Relaxed surfaces of TaFeSb (F-43m)

Miller indices refer to the conventional cell with roughly a = 5.9 Å. A slab's termination, or an adsorbate's site, needn't be the most stable one. Unless it was free, the lattice is the bulk crystal's, which may come from another functional.

A (111) slab (5 Fe, 5 Sb and 5 Ta atoms), relaxed in r2SCAN with the first 7 atoms held:
15
Lattice="4.1817 0 0 -2.0909 3.6215 0 0 0 30.2646" pbc="T T F"
Fe 0 0 11.718
Ta 0 2.414 12.572
Sb 0 0 14.279
Fe 0 2.414 15.132
Ta 2.091 1.207 15.986
Sb 0 2.414 17.693
Fe 2.091 1.207 18.547
Sb 0 2.414 7.529
Fe 2.091 1.207 8.33
Ta 0 0 9.144
Sb 2.091 1.207 10.873
Ta 0 0 19.388
Sb 2.091 1.207 21.127
Fe 0 0 21.954
Ta 0 2.414 22.734

A (110) slab (7 Fe, 7 Sb and 7 Ta atoms), relaxed in r2SCAN:
21
Lattice="4.1817 0 0 0 5.9139 0 0 0 27.4452" pbc="T T F"
Sb 0 3.038 7.267
Ta 0 0.001 7.579
Fe 2.091 1.436 7.583
Ta 2.091 2.91 9.473
Fe 0 4.468 9.518
Sb 2.091 5.883 9.593
Ta 0 0.005 11.647
Fe 2.091 1.475 11.643
Sb 0 2.959 11.612
Ta 2.091 2.959 13.723
Fe 0 4.438 13.723
Sb 2.091 5.912 13.723
Ta 0 0.005 15.798
Fe 2.091 1.475 15.803
Sb 0 2.959 15.833
Fe 0 4.468 17.927
Sb 2.091 5.883 17.852
Ta 2.091 2.91 17.972
Ta 0 0.001 19.866
Fe 2.091 1.436 19.863
Sb 0 3.038 20.179

A (331) slab (10 Fe, 10 Sb and 10 Ta atoms), relaxed in r2SCAN with the first 12 atoms held:
30
Lattice="4.1817 0 0 2.0909 9.1139 0 0 0 27.7889" pbc="T T F"
Sb 4.182 3.837 11.52
Fe 2.091 2.398 11.859
Ta 4.182 0.959 12.199
Sb 2.091 7.195 12.877
Fe 4.182 5.756 13.216
Ta 2.091 4.317 13.555
Sb 2.091 1.439 14.234
Fe 0 0 14.573
Ta 4.182 7.675 14.912
Sb 4.182 4.797 15.59
Fe 2.091 3.358 15.93
Ta 4.182 1.919 16.269
Sb 4.182 2.755 7.501
Fe 2.091 1.371 7.921
Ta 2.091 9.04 8.264
Sb 2.091 6.224 8.663
Fe 4.182 4.752 9.149
Ta 2.091 3.351 9.447
Sb 2.091 0.467 10.222
Fe 2.091 8.169 10.484
Ta 4.182 6.676 10.787
Sb 2.091 8.136 16.958
Fe 4.182 6.744 17.321
Ta 2.091 5.244 17.688
Sb 2.091 2.324 18.26
Fe 4.182 0.957 18.631
Ta 4.182 8.59 18.967
Sb 4.182 5.819 19.819
Fe 2.091 4.182 19.886
Ta 4.182 2.81 20.188

A (100) slab (10 Fe, 10 Sb and 10 Ta atoms), relaxed in r2SCAN:
30
Lattice="5.9139 0 0 0 5.9139 0 0 0 29.6846" pbc="T T F"
Fe 1.478 4.435 7.766
Sb 3.101 0.144 8.76
Sb 5.77 2.813 8.76
Ta 2.837 3.077 9.05
Ta 0.12 5.794 9.05
Fe 1.478 1.478 10.431
Fe 4.435 4.435 10.431
Ta 0.001 2.959 11.841
Ta 2.956 5.912 11.841
Sb 5.91 0.004 11.923
Sb 2.96 2.953 11.923
Fe 4.435 1.478 13.355
Fe 1.478 4.435 13.366
Ta 0.002 0 14.842
Sb 2.959 0 14.842
Ta 2.955 2.957 14.842
Sb 5.912 2.957 14.842
Fe 1.478 1.478 16.318
Fe 4.435 4.435 16.33
Ta 2.956 0.002 17.844
Ta 0.001 2.955 17.844
Sb 2.96 2.96 17.762
Sb 5.91 5.91 17.762
Fe 4.435 1.478 19.253
Fe 1.478 4.435 19.253
Ta 0.12 0.12 20.634
Ta 2.837 2.837 20.634
Sb 5.77 3.101 20.924
Sb 3.101 5.77 20.924
Fe 1.478 1.478 21.919
